Relaxed structures: P4/mmm TiAl(110) on P63/mmc YSF(10-10)

4 cells of TiAl(110) on 1 of YSF(10-10), with [1-10] along [1-210]; the film is strained by +2.9% and +1.5% in the plane and −2.0% along its normal. The learned potential PET-MAD placed the film on the substrate, for up to three pairs of terminations. DFT then relaxed up to 6 Å on each side of the interface, with the rest of the substrate held and the rest of the film rigid, and the same atoms of each slab alone.

The interface (24 Al, 24 F, 24 S, 24 Ti and 24 Y atoms), relaxed in r2SCAN+rVV10:
120
Lattice="4.0266 0 0 0 16.708 0 0 0 46.08" pbc="T T F"
F 2.008 4.375 6.872
S 0.001 1.467 7.429
S 0.004 6.968 7.733
Y 4.019 4.144 7.783
Y 2.016 8.198 8.932
Y 2.014 0.692 8.952
F 2.014 12.564 8.981
F 2.017 3.252 9.133
F 0.003 4.552 9.947
S 0.004 15.524 9.858
S 0 9.873 9.957
Y 4.026 12.713 10.115
Y 2.012 4.185 11.237
S 2.015 6.934 11.275
F 2.017 13.079 11.327
S 2.013 1.499 11.504
F 4.025 4.122 12.308
Y 0.002 8.441 12.349
F 0.002 12.199 12.323
Y 0.001 16.642 12.362
F 2.013 4.177 13.544
S 2.013 9.796 13.544
Y 2.013 12.531 13.544
S 2.013 15.266 13.544
S 0 1.442 14.706
Y 0 4.177 14.706
S 0 6.912 14.706
F 0 12.531 14.706
Y 2.013 0 15.869
F 2.013 4.177 15.869
Y 2.013 8.354 15.869
F 2.013 12.531 15.869
F 0 4.177 17.031
S 0 9.796 17.031
Y 0 12.531 17.031
S 0 15.266 17.031
S 2.013 1.442 18.194
Y 2.013 4.177 18.194
S 2.013 6.912 18.194
F 2.013 12.531 18.194
Y 0 0 19.356
F 0 4.177 19.356
Y 0 8.354 19.356
F 0 12.531 19.356
F 2.013 4.177 20.518
S 2.013 9.796 20.518
Y 2.013 12.531 20.518
S 2.013 15.266 20.518
S 0 1.442 21.681
Y 0 4.177 21.681
S 0 6.912 21.681
F 0 12.531 21.681
F 1.993 12.285 22.847
F 2.037 4.168 22.917
Y 2.047 8.371 22.88
Y 2.005 16.694 22.917
Y 3.97 12.536 23.914
S 0.052 9.729 24.018
S 4.011 15.317 24.119
F 0.03 4.164 24.404
S 2.143 6.831 25.132
F 1.894 13.038 25.098
S 2.035 1.514 25.18
Y 2.054 4.184 25.215
F 3.874 11.869 25.994
Y 0.178 8.203 26.422
Y 0.048 0.192 26.517
F 2.874 4.288 27.203
Y 1.605 12.423 27.198
S 2.208 9.715 27.333
S 2.026 15.411 27.565
F 3.588 13.063 27.975
Ti 2.869 4.373 29.261
Al 0.809 2.201 29.427
Al 0.82 6.562 29.439
Ti 2.808 0.195 29.605
Ti 2.843 8.64 29.57
Al 1.01 14.866 29.829
Al 0.981 10.66 29.873
Ti 3.136 12.699 29.922
Ti 0.88 4.39 31.346
Al 2.896 2.341 31.373
Al 2.897 6.437 31.353
Ti 0.923 8.481 31.549
Ti 0.927 0.288 31.555
Al 2.962 10.599 31.635
Al 2.97 14.887 31.598
Ti 0.98 12.767 31.709
Al 0.917 2.35 33.417
Ti 2.931 4.39 33.409
Al 0.917 6.423 33.413
Ti 2.944 0.279 33.477
Ti 2.941 8.488 33.474
Al 0.944 10.607 33.496
Ti 2.954 12.75 33.52
Al 0.945 14.882 33.489
Ti 0.931 0.211 35.395
Al 2.944 2.299 35.399
Ti 0.931 4.388 35.395
Al 2.944 6.476 35.399
Ti 0.931 8.565 35.395
Al 2.944 10.653 35.399
Ti 0.931 12.742 35.395
Al 2.944 14.83 35.399
Ti 2.946 0.21 37.315
Ti 2.946 4.387 37.315
Ti 2.946 8.564 37.315
Ti 2.946 12.741 37.315
Al 0.931 2.299 37.357
Al 0.931 6.476 37.357
Al 0.931 10.653 37.357
Al 0.931 14.83 37.357
Ti 0.929 0.212 39.233
Ti 0.929 4.389 39.233
Ti 0.929 8.566 39.233
Ti 0.929 12.743 39.233
Al 2.943 2.297 39.255
Al 2.943 6.474 39.255
Al 2.943 10.651 39.255
Al 2.943 14.828 39.255

The strained slab of P4/mmm TiAl(110) alone (24 Al and 24 Ti atoms), relaxed in r2SCAN+rVV10:
48
Lattice="4.0266 0 0 0 16.708 0 0 0 23.04" pbc="T T F"
Ti 2.951 0.157 6.713
Al 0.938 2.245 6.687
Ti 2.951 4.334 6.713
Al 0.938 6.422 6.687
Ti 2.951 8.511 6.714
Al 0.938 10.599 6.687
Ti 2.95 12.688 6.714
Al 0.938 14.776 6.687
Ti 0.94 0.157 8.629
Al 2.953 2.245 8.567
Ti 0.94 4.334 8.629
Al 2.953 6.422 8.567
Ti 0.94 8.511 8.629
Al 2.953 10.599 8.567
Ti 0.94 12.688 8.629
Al 2.953 14.776 8.567
Al 0.94 2.245 10.541
Al 0.94 6.422 10.541
Al 0.941 10.599 10.541
Al 0.941 14.776 10.541
Ti 2.954 0.157 10.551
Ti 2.954 4.334 10.551
Ti 2.954 8.511 10.551
Ti 2.955 12.688 10.551
Ti 0.942 0.157 12.474
Al 2.954 2.245 12.478
Ti 0.942 4.334 12.474
Al 2.954 6.422 12.478
Ti 0.942 8.511 12.474
Al 2.954 10.599 12.478
Ti 0.942 12.688 12.474
Al 2.954 14.776 12.478
Ti 2.957 0.156 14.394
Al 0.941 2.245 14.436
Ti 2.957 4.333 14.394
Al 0.941 6.422 14.436
Ti 2.957 8.51 14.394
Al 0.941 10.599 14.436
Ti 2.957 12.687 14.394
Al 0.941 14.776 14.436
Ti 0.939 0.158 16.313
Al 2.953 2.243 16.334
Ti 0.939 4.335 16.313
Al 2.953 6.42 16.334
Ti 0.939 8.512 16.313
Al 2.953 10.597 16.334
Ti 0.939 12.689 16.313
Al 2.953 14.774 16.334
